Relaxed surfaces of Ba3MoO6 (P21/c)

Miller indices refer to the conventional cell with roughly a = 6.2 Å, b = 6.4 Å, c = 10.8 Å, beta = 124.5°. A slab's termination, or an adsorbate's site, needn't be the most stable one. Unless it was free, the lattice is the bulk crystal's, which may come from another functional.

A (010) slab (12 Ba, 4 Mo and 24 O atoms), relaxed in r2SCAN with the first 16 atoms held:
40
Lattice="6.1382 0 0 -0.1135 8.7466 0 0 0 28.3952" pbc="T T F"
O 0.522 2.546 12.383
Ba 2.915 6.54 12.374
Ba 0 0 12.625
Mo -0.057 4.373 12.625
Ba 3.109 2.206 12.876
O 5.503 6.2 12.866
O 1.484 4.735 13.725
O 5.056 3.863 14.191
O 1.93 8.236 14.204
O 4.609 0.362 14.67
O 2.49 1.827 15.529
Ba -0.017 6.58 15.52
Mo 3.069 0 15.77
Ba 3.012 4.373 15.77
Ba 6.041 2.167 16.021
O 3.534 6.919 16.012
O 5.507 4.357 8.469
O 4.87 0.126 8.867
O 2.643 1.657 8.979
Ba 3.237 4.324 9.015
O 2.888 7.022 9.12
Ba 0.099 6.582 9.265
Mo 3.219 0.057 9.644
Ba 0.101 2.322 9.697
O 1.395 8.577 10.544
O 1.049 4.88 11.115
O 3.963 0.242 11.317
O 4.537 4.046 11.476
O 1.411 8.419 16.919
O 0.838 4.615 17.078
O 4.175 0.507 17.28
O 4.521 4.204 17.851
Ba 3.114 6.695 18.698
Mo 0.093 4.43 18.751
Ba 3.224 2.209 19.13
O 6.014 2.649 19.275
O 5.656 6.03 19.416
Ba 0.111 8.698 19.38
O 1.744 4.5 19.528
O 2.381 8.731 19.927
